Relaxed structures: Fm-3m Au(110) on P42/n Ag4SiO4(111)

6 cells of Au(110) on 1 of Ag4SiO4(111), with [1-10] along [01-1]; the film is strained by +3.9% and −1.5% in the plane and −1.3% along its normal. The learned potential PET-MAD placed the film on the substrate, for up to three pairs of terminations. DFT then relaxed up to 6 Å on each side of the interface, with the rest of the substrate held and the rest of the film rigid, and the same atoms of each slab alone.

The interface (56 Ag, 48 Au, 56 O and 14 Si atoms), relaxed in r2SCAN+rVV10:
174
Lattice="8.7504 0 0 -2.4989 8.386 0 0 0 50.4" pbc="T T F"
O 5.314 0.776 7.636
Ag 3.445 0.175 8.081
O 7.308 2.496 8.249
O 4.784 3.377 8.248
Ag 0.129 1.169 8.477
Si 5.727 2.068 8.52
O -0.975 7.999 8.614
Ag 2.669 2.807 8.731
Ag 5.302 5.147 9.28
Ag -0.758 4.132 9.363
Ag 2.081 6.796 9.953
O 5.639 1.649 10.136
Si -1.166 7.322 10.107
O -0.208 5.983 10.197
O 6.025 6.887 10.319
Ag 4.436 8.331 10.405
Ag 3.792 0.92 10.945
O 2.537 3.102 10.931
O 1.819 0.023 11.233
Ag 0.637 2.369 11.449
O 4.678 4.578 11.684
O 2.209 5.555 11.83
Ag 6.277 3.207 11.914
Si 3.112 4.209 11.979
O 7.615 1.556 12.218
Ag -0.215 5.244 12.289
Ag 5.456 6.188 12.817
Ag 2.694 7.342 12.84
Ag -0.364 8.21 13.344
O 3.043 3.582 13.492
Si 7.497 0.935 13.72
Ag 4.317 1.89 13.804
O 5.909 7.968 13.853
O 5.94 0.553 14.051
Ag 1.298 2.724 14.331
O 0.056 4.939 14.412
O 8.063 2.055 14.77
Ag 6.821 4.269 14.852
O 2.179 6.441 15.132
O -0.289 7.412 15.329
Ag 3.803 5.104 15.379
Si 0.623 6.059 15.463
O 5.076 3.412 15.691
Ag 5.984 7.17 15.838
Ag 2.655 0.852 16.304
Ag 2.965 8.004 16.365
Ag -0.364 1.687 16.83
O 0.544 5.444 16.978
Si 4.998 2.797 17.206
O 5.909 1.445 17.339
Ag 1.818 3.753 17.29
O 3.441 2.416 17.537
Ag -1.201 4.587 17.817
O 6.308 6.802 17.898
O 5.564 3.917 18.256
Ag 4.323 6.132 18.338
O -0.32 8.304 18.618
O 8.461 0.889 18.815
Ag 1.304 6.966 18.864
Si -1.876 7.922 18.949
O 2.578 5.275 19.177
Ag 5.984 0.647 19.324
Ag 0.156 2.715 19.79
Ag 2.965 1.481 19.851
Ag 5.888 3.549 20.316
O -1.955 7.307 20.464
Si 2.499 4.66 20.692
O 3.41 3.308 20.825
Ag -0.681 5.616 20.776
O 0.942 4.279 21.023
Ag 5.05 6.45 21.302
O 6.308 0.279 21.384
O 3.065 5.78 21.742
Ag 1.824 7.995 21.824
O -0.32 1.78 22.104
O 5.963 2.751 22.301
Ag 1.304 0.443 22.35
Si 6.874 1.399 22.435
O 0.079 7.138 22.663
Ag 3.485 2.51 22.81
Ag 0.466 3.344 23.337
Ag 6.408 4.578 23.276
Ag 3.389 5.412 23.802
O 6.795 0.784 23.95
Si 0 6.523 24.178
O 0.912 5.17 24.311
Ag 5.57 7.478 24.262
O -1.557 6.141 24.509
Ag 2.551 8.313 24.788
O 3.809 2.142 24.87
O 0.566 7.643 25.228
Ag 1.824 1.472 25.31
O 5.932 3.643 25.59
Ag 7.555 2.306 25.836
O 3.464 4.614 25.787
Si 4.375 3.262 25.921
O 0.079 0.615 26.149
Ag 0.986 4.373 26.296
Ag 6.795 5.266 26.72
Ag 3.955 6.407 26.791
Ag 0.846 7.352 27.328
O 4.194 2.628 27.406
Ag 5.485 0.847 27.541
Si 0.029 -0.001 27.689
O -1.561 7.024 27.82
O 4.712 7.988 27.985
Ag 2.472 1.788 28.274
O 1.458 4.315 28.411
Ag -0.431 3.432 28.583
O 0.575 1.035 28.835
Ag 5.171 4.375 28.787
O 6.48 2.519 28.867
O 3.534 5.67 29.345
O 1.117 6.847 29.389
Si 1.923 5.432 29.504
Ag -1.42 6.191 29.914
Ag 4.19 7.435 30.34
Si 6.113 2.211 30.424
O 4.526 1.846 30.586
O 1.719 4.796 31.015
Ag 0.556 0.306 31.091
O 7.058 1.026 31.051
O 6.39 3.618 31.246
Ag 0.869 8.327 31.206
Ag -0.245 4.035 31.379
Ag 3.94 4.121 31.484
Au -0.819 6.492 32.628
Au 5.149 6.322 32.74
Au 2.213 6.278 32.781
Au 1.846 2.066 32.868
Au 4.708 1.931 33.046
Au 7.665 1.963 33.095
Au 0.5 4.183 34.17
Au 6.344 4.192 34.183
Au 3.626 8.227 34.218
Au -2.165 8.323 34.246
Au 0.723 8.264 34.187
Au 3.428 4.147 34.253
Au -0.827 6.205 35.604
Au 1.9 2.041 35.706
Au 4.824 2.033 35.749
Au 2.07 6.204 35.661
Au 5.013 6.213 35.659
Au 7.716 2.034 35.779
Au 0.541 4.144 37.092
Au 3.445 4.136 37.111
Au 6.374 4.153 37.101
Au -2.165 8.286 37.095
Au 0.733 8.298 37.075
Au 3.654 8.287 37.104
Au 1.887 2.023 38.563
Au 4.804 2.023 38.563
Au 7.721 2.023 38.563
Au -0.821 6.216 38.563
Au 2.096 6.216 38.563
Au 5.013 6.216 38.563
Au 0.537 4.119 39.944
Au 3.454 4.119 39.944
Au 6.37 4.119 39.944
Au -2.171 8.312 39.944
Au 0.746 8.312 39.944
Au 3.662 8.312 39.944
Au 1.89 2.02 41.529
Au 4.807 2.02 41.529
Au 7.723 2.02 41.529
Au -0.818 6.213 41.529
Au 2.099 6.213 41.529
Au 5.016 6.213 41.529
Au 0.538 4.117 42.743
Au 3.455 4.117 42.743
Au 6.371 4.117 42.743
Au -2.17 8.31 42.743
Au 0.747 8.31 42.743
Au 3.663 8.31 42.743

The slab of P42/n Ag4SiO4(111) alone (56 Ag, 56 O and 14 Si atoms), relaxed in r2SCAN+rVV10:
126
Lattice="8.7504 0 0 -2.4989 8.386 0 0 0 38.4" pbc="T T F"
O 5.314 0.776 7.024
Ag 3.445 0.175 7.469
O 7.308 2.496 7.637
O 4.784 3.377 7.636
Ag 0.129 1.169 7.865
Si 5.727 2.068 7.908
O -0.975 7.999 8.002
Ag 2.669 2.807 8.119
Ag 5.302 5.147 8.668
Ag -0.758 4.132 8.751
Ag 2.081 6.796 9.341
O 5.639 1.649 9.525
Si -1.166 7.322 9.496
O -0.208 5.983 9.585
O 6.025 6.887 9.708
Ag 4.436 8.331 9.793
Ag 3.792 0.92 10.333
O 2.537 3.102 10.32
O 1.819 0.023 10.621
Ag 0.637 2.369 10.838
O 4.678 4.578 11.072
O 2.209 5.555 11.218
Ag 6.277 3.207 11.302
Si 3.112 4.209 11.367
O 7.615 1.556 11.606
Ag -0.215 5.244 11.677
Ag 5.456 6.188 12.205
Ag 2.694 7.342 12.229
Ag -0.364 8.21 12.733
O 3.043 3.582 12.88
Si 7.497 0.935 13.108
Ag 4.317 1.89 13.192
O 5.909 7.968 13.242
O 5.94 0.553 13.439
Ag 1.298 2.724 13.719
O 0.056 4.939 13.801
O 8.063 2.055 14.159
Ag 6.821 4.269 14.24
O 2.179 6.441 14.52
O -0.289 7.412 14.718
Ag 3.803 5.104 14.767
Si 0.623 6.059 14.851
O 5.076 3.412 15.079
Ag 5.984 7.17 15.226
Ag 2.655 0.852 15.692
Ag 2.965 8.004 15.753
Ag -0.364 1.687 16.219
O 0.544 5.444 16.366
Si 4.998 2.797 16.594
O 5.909 1.445 16.727
Ag 1.818 3.753 16.678
O 3.441 2.416 16.925
Ag -1.201 4.587 17.205
O 6.308 6.802 17.287
O 5.564 3.917 17.645
Ag 4.323 6.132 17.726
O -0.32 8.304 18.006
O 8.461 0.889 18.204
Ag 1.304 6.966 18.253
Si -1.876 7.922 18.337
O 2.578 5.275 18.565
Ag 5.984 0.647 18.712
Ag 2.965 1.481 19.239
Ag 0.156 2.715 19.178
Ag 5.888 3.549 19.705
O -1.955 7.307 19.852
Si 2.499 4.66 20.08
O 3.41 3.308 20.213
Ag -0.681 5.616 20.164
O 0.942 4.279 20.411
Ag 5.05 6.45 20.691
O 6.308 0.279 20.773
O 3.065 5.78 21.131
Ag 1.824 7.995 21.212
O -0.32 1.78 21.492
Ag 1.304 0.443 21.739
O 5.963 2.751 21.689
Si 6.874 1.399 21.823
O 0.079 7.138 22.051
Ag 3.485 2.51 22.198
Ag 0.466 3.344 22.725
Ag 6.408 4.578 22.664
Ag 3.389 5.412 23.191
O 6.795 0.784 23.338
Si 0 6.523 23.566
O 0.912 5.17 23.699
Ag 5.57 7.478 23.65
O -1.557 6.141 23.897
Ag 2.551 8.313 24.177
O 3.809 2.142 24.258
O 0.566 7.643 24.616
Ag 1.824 1.472 24.698
O 5.932 3.643 24.978
Ag 7.555 2.306 25.225
O 3.464 4.614 25.175
Si 4.375 3.262 25.309
O 0.079 0.615 25.537
Ag 0.986 4.373 25.684
Ag 6.695 5.237 26.183
Ag 3.901 6.407 26.206
Ag 0.834 7.334 26.737
O 4.259 2.647 26.814
Ag 5.569 0.964 27.128
Si -2.486 8.376 27.053
O -1.577 7.031 27.191
O 4.7 8.004 27.353
Ag 2.497 1.827 27.605
O 1.321 4.171 27.794
Ag -0.666 3.286 28.041
O 0.584 1.095 28.105
Ag 4.947 4.268 28.59
O 3.359 5.691 28.705
O 0.835 6.593 28.826
O 6.237 2.566 28.859
Si 1.8 5.26 28.92
Ag -1.461 5.803 29.075
Ag 3.894 0.063 29.646
Ag 4.116 7.434 29.731
Ag 0.491 1.416 30.305
O 1.613 4.584 30.413
Si 6.157 2.137 30.473
Ag 2.995 3.015 30.54
O 7.118 0.84 30.727
O 4.576 1.701 30.75
Ag -0.321 4.038 30.934
O 6.56 3.425 31.369

The strained slab of Fm-3m Au(110) alone (48 Au atoms), relaxed in r2SCAN+rVV10:
48
Lattice="8.7504 0 0 -2.4989 8.386 0 0 0 23.04" pbc="T T F"
Au 1.895 2.042 6.627
Au 4.813 2.042 6.628
Au 7.73 2.043 6.628
Au -0.813 6.235 6.626
Au 2.107 6.235 6.626
Au 5.021 6.234 6.625
Au 0.54 4.139 7.834
Au 3.456 4.137 7.835
Au 6.373 4.138 7.835
Au -2.169 8.33 7.833
Au 0.748 8.329 7.83
Au 3.665 8.33 7.835
Au 1.886 2.036 9.412
Au 4.802 2.034 9.412
Au 7.719 2.036 9.413
Au -0.823 6.228 9.411
Au 2.093 6.228 9.411
Au 5.011 6.231 9.411
Au 0.529 4.131 10.773
Au 3.447 4.132 10.773
Au 6.362 4.132 10.772
Au -2.178 8.324 10.772
Au 0.737 8.323 10.771
Au 3.654 8.323 10.774
Au 1.88 2.034 12.259
Au 4.797 2.034 12.259
Au 7.714 2.034 12.259
Au -0.827 6.227 12.259
Au 2.089 6.227 12.259
Au 5.006 6.227 12.259
Au 0.53 4.13 13.641
Au 3.447 4.13 13.641
Au 6.364 4.13 13.641
Au -2.178 8.323 13.641
Au 0.739 8.323 13.641
Au 3.656 8.323 13.641
Au 1.883 2.031 15.226
Au 4.8 2.031 15.226
Au 7.716 2.031 15.226
Au -0.825 6.224 15.226
Au 2.092 6.224 15.226
Au 5.009 6.224 15.226
Au 0.531 4.128 16.439
Au 3.448 4.128 16.439
Au 6.364 4.128 16.439
Au -2.177 8.32 16.439
Au 0.74 8.32 16.439
Au 3.657 8.32 16.439
